Relaxed structures from a DFT study of the reaction MoCl5 → MoCl4* + Cl* at a full inhibitor layer of (dimethylamino)trimethylsilane (bound by SiMe3(NMe2) → SiC5H14N* + ½ H2; 0.9 per nm²) on bare NiSi(010), in the setting Pnma, whose b is the shortest axis

They can include metastable forms and reference structures, such as a clean host or a free molecule. Learned potentials proposed many of the starting structures, and made any amorphous part.

A slab (C5Cl5H14MoNNi40Si41, net moment 1.9 μB), relaxed in r2SCAN+rVV10 with the first 32 atoms held:
107
Lattice="10.1792 0 0 0 11.0949 0 0 0 25" pbc="T T F"
Si 4.181 0.468 6
Si 9.271 0.468 6
Si 1.636 2.305 6
Si 6.726 2.305 6
Ni 5.048 3.819 6
Ni 10.138 3.819 6
Ni 2.503 4.502 6
Ni 7.593 4.502 6
Si 4.181 6.016 6
Si 9.271 6.016 6
Si 1.636 7.853 6
Si 6.726 7.853 6
Ni 5.048 9.367 6
Ni 10.138 9.367 6
Ni 2.503 10.049 6
Ni 7.593 10.049 6
Ni 2.586 1.045 7.674
Ni 7.676 1.045 7.674
Ni 0.041 1.728 7.674
Ni 5.131 1.728 7.674
Si 3.453 3.242 7.674
Si 8.543 3.242 7.674
Si 0.908 5.079 7.674
Si 5.998 5.079 7.674
Ni 2.586 6.593 7.674
Ni 7.676 6.593 7.674
Ni 0.041 7.276 7.674
Ni 5.131 7.276 7.674
Si 3.453 8.79 7.674
Si 8.543 8.79 7.674
Si 0.908 10.626 7.674
Si 5.998 10.626 7.674
Si 4.145 0.367 9.252
Si 9.279 0.424 9.302
Si 1.62 2.343 9.288
Si 6.777 2.387 9.279
Ni 10.121 3.839 9.318
Ni 7.586 4.547 9.342
Ni 5.058 9.314 9.349
Ni 7.594 10.026 9.345
Ni 5.042 3.869 9.36
Ni 2.482 4.539 9.381
Si 9.257 6.043 9.359
Si 4.171 6.067 9.391
Si 1.607 7.805 9.38
Si 6.732 7.825 9.365
Ni 10.107 9.34 9.363
Ni 2.459 10.001 9.371
Ni 5.134 1.731 10.714
Ni 2.574 1.055 10.92
Ni 7.695 1.082 10.93
Ni 0.064 1.73 10.938
Si 3.423 3.165 10.92
Si 8.582 3.252 11
Si 6.026 5.105 11.047
Si 3.525 8.742 10.999
Si 6.067 10.655 10.956
Si 0.858 5.038 11.082
Ni 2.567 6.579 11.146
Ni 7.655 6.645 11.093
Ni 10.145 7.281 11.076
Si 0.843 10.625 11.051
Ni 5.151 7.225 11.199
Si 8.508 8.867 11.172
Ni 4.961 3.741 12.416
Si 1.596 8.149 12.383
Ni 2.571 10.148 12.39
Si 4.334 0.534 12.49
Si 9.232 0.547 12.523
Si 6.585 2.232 12.514
Ni 2.468 4.371 12.48
Ni 5.04 9.468 12.472
Si 1.639 2.287 12.61
Ni 7.5 4.37 12.554
Si 9.219 5.829 12.572
Ni 10.062 3.748 12.715
Ni 7.484 10.152 12.707
Si 4.149 5.859 12.758
Si 6.704 7.946 12.795
Ni 10.051 9.493 12.82
Cl 1.768 1.084 14.53
H 4.221 8.461 14.503
C 6.929 7.4 14.601
H 2.58 7.788 14.567
Cl 9.274 2.819 14.696
N 4.121 6.334 14.688
H 7.946 7.011 14.735
Mo 9.546 0.267 14.911
H 7.11 4.236 14.856
H 2.174 5.507 14.912
C 3.591 7.696 14.969
Cl 7.191 10.865 15.008
H 3.493 4.344 15.147
Cl 10.112 9.043 15.103
H 6.91 8.343 15.162
C 3.174 5.367 15.333
H 5.559 3.733 15.49
Si 5.802 6.241 15.512
C 6.351 4.474 15.605
H 3.538 7.864 16.045
H 3.133 5.556 16.407
H 6.824 4.307 16.578
Cl 9.78 0.873 17.174
C 5.587 6.88 17.251
H 5.362 7.945 17.308
H 6.553 6.734 17.744
H 4.849 6.33 17.839

A slab (C5Cl5H14MoNNi40Si41, net moment 1.1 μB), relaxed in r2SCAN+rVV10 with the first 32 atoms held:
107
Lattice="10.1792 0 0 0 11.0949 0 0 0 25" pbc="T T F"
Si 4.181 0.468 6
Si 9.271 0.468 6
Si 1.636 2.305 6
Si 6.726 2.305 6
Ni 5.048 3.819 6
Ni 10.138 3.819 6
Ni 2.503 4.502 6
Ni 7.593 4.502 6
Si 4.181 6.016 6
Si 9.271 6.016 6
Si 1.636 7.853 6
Si 6.726 7.853 6
Ni 5.048 9.367 6
Ni 10.138 9.367 6
Ni 2.503 10.049 6
Ni 7.593 10.049 6
Ni 2.586 1.045 7.674
Ni 7.676 1.045 7.674
Ni 0.041 1.728 7.674
Ni 5.131 1.728 7.674
Si 3.453 3.242 7.674
Si 8.543 3.242 7.674
Si 0.908 5.079 7.674
Si 5.998 5.079 7.674
Ni 2.586 6.593 7.674
Ni 7.676 6.593 7.674
Ni 0.041 7.276 7.674
Ni 5.131 7.276 7.674
Si 3.453 8.79 7.674
Si 8.543 8.79 7.674
Si 0.908 10.626 7.674
Si 5.998 10.626 7.674
Si 4.136 0.36 9.241
Si 9.268 0.393 9.276
Si 1.641 2.357 9.276
Si 6.78 2.41 9.276
Ni 10.125 3.854 9.305
Ni 2.463 9.993 9.326
Ni 7.584 10.01 9.345
Ni 5.033 3.888 9.37
Ni 2.488 4.548 9.357
Ni 7.581 4.564 9.359
Si 9.264 6.05 9.371
Si 4.168 6.086 9.405
Si 1.626 7.797 9.393
Si 6.71 7.807 9.381
Ni 5.04 9.311 9.365
Ni 10.117 9.329 9.357
Ni 5.127 1.737 10.671
Ni 0.06 1.744 10.822
Ni 2.589 1.039 10.919
Ni 7.708 1.085 10.907
Si 3.379 3.162 10.917
Si 6.045 10.681 10.938
Si 8.599 3.257 10.994
Si 0.929 10.629 11.006
Si 0.914 5.01 11.092
Si 5.985 5.106 11.085
Ni 7.632 6.639 11.121
Ni 10.175 7.278 11.088
Si 3.491 8.842 11.069
Ni 2.579 6.57 11.178
Ni 5.1 7.236 11.24
Si 8.501 8.828 11.156
Ni 4.94 3.641 12.41
Si 1.63 8.117 12.438
Si 9.295 0.546 12.483
Si 4.333 0.631 12.507
Si 6.634 2.228 12.493
Ni 7.504 4.365 12.544
Si 9.219 5.817 12.546
Ni 5.03 9.553 12.496
Ni 2.414 4.192 12.58
Ni 7.514 10.201 12.611
Ni 10.093 3.768 12.692
Ni 10.117 9.513 12.692
Ni 2.526 10.199 12.671
Si 1.444 1.973 12.754
Si 4.115 5.742 12.762
Si 6.684 8.021 12.788
H 4.105 8.306 14.466
H 7.392 4.375 14.649
C 6.903 7.53 14.608
Mo 0.222 0.374 14.665
N 4.194 6.187 14.692
H 2.53 7.506 14.669
Cl 7.817 0.127 14.816
Cl 9.903 2.884 14.809
H 7.957 7.273 14.779
Cl 2.589 10.92 14.936
H 2.339 5.173 14.959
C 3.574 7.509 14.992
Cl 10.162 9.028 14.955
H 3.773 4.157 15.215
H 6.754 8.47 15.155
H 5.974 3.698 15.44
C 3.354 5.148 15.374
C 6.675 4.533 15.469
Si 5.908 6.224 15.469
H 3.584 7.703 16.064
H 7.263 4.437 16.387
H 3.295 5.367 16.441
Cl 0.072 0.684 16.991
C 5.672 6.723 17.25
H 5.292 7.734 17.39
H 6.672 6.699 17.696
H 5.056 6.029 17.826

A slab (C5Cl5H14MoNNi40Si41, net moment 1 μB), relaxed in r2SCAN+rVV10 with the first 32 atoms held:
107
Lattice="10.1792 0 0 0 11.0949 0 0 0 25" pbc="T T F"
Si 4.181 0.468 6
Si 9.271 0.468 6
Si 1.636 2.305 6
Si 6.726 2.305 6
Ni 5.048 3.819 6
Ni 10.138 3.819 6
Ni 2.503 4.502 6
Ni 7.593 4.502 6
Si 4.181 6.016 6
Si 9.271 6.016 6
Si 1.636 7.853 6
Si 6.726 7.853 6
Ni 5.048 9.367 6
Ni 10.138 9.367 6
Ni 2.503 10.049 6
Ni 7.593 10.049 6
Ni 2.586 1.045 7.674
Ni 7.676 1.045 7.674
Ni 0.041 1.728 7.674
Ni 5.131 1.728 7.674
Si 3.453 3.242 7.674
Si 8.543 3.242 7.674
Si 0.908 5.079 7.674
Si 5.998 5.079 7.674
Ni 2.586 6.593 7.674
Ni 7.676 6.593 7.674
Ni 0.041 7.276 7.674
Ni 5.131 7.276 7.674
Si 3.453 8.79 7.674
Si 8.543 8.79 7.674
Si 0.908 10.626 7.674
Si 5.998 10.626 7.674
Si 4.129 0.38 9.252
Si 9.268 0.385 9.27
Si 1.659 2.347 9.292
Si 6.775 2.397 9.286
Ni 10.134 3.847 9.307
Ni 7.58 4.556 9.343
Si 9.262 6.033 9.346
Ni 10.13 9.328 9.347
Ni 2.465 10.002 9.339
Ni 5.033 3.884 9.374
Ni 2.49 4.539 9.369
Si 4.164 6.086 9.408
Si 1.639 7.804 9.391
Si 6.7 7.824 9.365
Ni 5.022 9.32 9.377
Ni 7.583 10.017 9.354
Ni 5.13 1.738 10.712
Ni 0.05 1.734 10.801
Ni 7.73 1.095 10.919
Si 6.037 10.708 10.917
Ni 2.59 1.033 10.961
Si 3.387 3.166 10.956
Si 8.575 3.241 10.974
Ni 10.173 7.258 11.041
Si 0.931 10.606 11.034
Si 0.913 5.031 11.082
Si 6.007 5.125 11.061
Ni 7.648 6.643 11.08
Si 3.442 8.843 11.107
Si 8.542 8.827 11.116
Ni 2.574 6.609 11.186
Ni 5.104 7.256 11.218
Ni 4.992 3.68 12.384
Si 4.372 0.587 12.547
Ni 7.494 4.337 12.538
Si 9.208 5.813 12.53
Si 1.562 8.1 12.493
Ni 5.048 9.536 12.463
Ni 7.549 10.241 12.524
Si 9.383 0.576 12.551
Si 6.6 2.132 12.584
Ni 10.071 3.756 12.65
Ni 2.439 4.318 12.551
Si 1.561 2.127 12.696
Si 6.716 8.04 12.723
Ni 10.074 9.505 12.713
Si 4.186 5.78 12.765
Ni 2.504 10.245 12.757
C 7.029 7.585 14.53
H 4.179 8.31 14.468
Mo 0.702 0.66 14.619
Cl 9.462 2.78 14.646
H 2.636 7.441 14.639
H 6.9 4.112 14.66
N 4.352 6.213 14.697
H 8.085 7.315 14.656
Cl 2.59 2.229 14.911
Cl 9.328 9.821 14.896
H 2.578 5.085 15.048
C 3.671 7.495 14.987
Cl 2.433 10.171 15.041
H 6.908 8.532 15.07
H 4.091 4.189 15.26
C 3.605 5.144 15.421
Si 6.048 6.336 15.476
C 6.799 4.655 15.606
H 7.804 4.765 16.022
H 3.654 7.69 16.059
H 6.236 4.006 16.281
H 3.572 5.373 16.488
Cl 0.39 0.968 16.94
C 5.818 6.977 17.213
H 5.507 8.021 17.258
H 6.805 6.92 17.683
H 5.142 6.381 17.828

A slab (C5Cl5H14MoNNi40Si41, net moment 1.3 μB), relaxed in r2SCAN+rVV10 with the first 32 atoms held:
107
Lattice="10.1792 0 0 0 11.0949 0 0 0 25" pbc="T T F"
Si 4.181 0.468 6
Si 9.271 0.468 6
Si 1.636 2.305 6
Si 6.726 2.305 6
Ni 5.048 3.819 6
Ni 10.138 3.819 6
Ni 2.503 4.502 6
Ni 7.593 4.502 6
Si 4.181 6.016 6
Si 9.271 6.016 6
Si 1.636 7.853 6
Si 6.726 7.853 6
Ni 5.048 9.367 6
Ni 10.138 9.367 6
Ni 2.503 10.049 6
Ni 7.593 10.049 6
Ni 2.586 1.045 7.674
Ni 7.676 1.045 7.674
Ni 0.041 1.728 7.674
Ni 5.131 1.728 7.674
Si 3.453 3.242 7.674
Si 8.543 3.242 7.674
Si 0.908 5.079 7.674
Si 5.998 5.079 7.674
Ni 2.586 6.593 7.674
Ni 7.676 6.593 7.674
Ni 0.041 7.276 7.674
Ni 5.131 7.276 7.674
Si 3.453 8.79 7.674
Si 8.543 8.79 7.674
Si 0.908 10.626 7.674
Si 5.998 10.626 7.674
Si 4.164 0.436 9.309
Si 9.268 0.431 9.305
Si 1.629 2.339 9.286
Si 6.751 2.352 9.318
Ni 10.123 3.827 9.291
Si 9.254 6.009 9.328
Ni 10.125 9.343 9.326
Ni 2.476 10.022 9.326
Ni 5.037 3.848 9.383
Ni 2.491 4.522 9.369
Ni 7.578 4.526 9.378
Si 4.165 6.064 9.389
Si 1.64 7.829 9.361
Si 6.705 7.841 9.361
Ni 5.034 9.348 9.385
Ni 7.594 10.04 9.35
Ni 2.537 1.013 10.917
Ni 0.066 1.728 10.898
Ni 5.164 1.745 10.934
Si 6.069 10.707 10.938
Ni 7.724 1.121 11.006
Si 3.389 3.14 10.965
Si 8.628 3.253 11.02
Si 0.888 5.025 11.04
Si 5.989 5.161 11.021
Ni 0.015 7.262 10.979
Si 3.414 8.792 11.046
Si 0.879 10.591 11.026
Ni 2.569 6.579 11.137
Ni 7.667 6.649 11.064
Si 8.574 8.802 11.077
Ni 5.106 7.259 11.183
Si 4.187 0.403 12.392
Ni 4.973 3.78 12.389
Ni 5.037 9.452 12.39
Ni 2.438 4.327 12.516
Ni 7.53 4.469 12.467
Si 1.557 8.012 12.488
Ni 7.569 10.126 12.471
Si 9.311 0.522 12.588
Si 6.694 2.351 12.628
Si 9.262 5.906 12.551
Si 1.557 2.14 12.736
Ni 10.107 3.843 12.685
Si 4.15 5.841 12.749
Si 6.731 7.991 12.727
Ni 10.088 9.478 12.739
Ni 2.449 10.1 12.675
Cl 6.636 1.438 14.561
H 7.092 4.326 14.644
C 6.934 7.613 14.574
H 4.014 8.34 14.568
Mo 0.445 0.663 14.714
N 4.23 6.23 14.705
H 2.486 7.44 14.676
Cl 9.92 3.013 14.813
H 7.982 7.346 14.764
H 2.458 5.081 14.983
C 3.517 7.492 15.042
Cl 9.803 9.435 15.023
Cl 2.588 10.762 14.959
H 3.967 4.156 15.135
H 6.793 8.586 15.063
C 3.486 5.106 15.362
Si 5.931 6.366 15.501
C 6.754 4.719 15.61
H 6.156 3.937 16.079
H 3.48 7.637 16.121
H 7.651 4.856 16.223
H 3.456 5.266 16.442
Cl 10.066 0.878 16.97
C 5.654 6.981 17.242
H 5.327 8.019 17.294
H 6.63 6.929 17.735
H 4.971 6.367 17.831
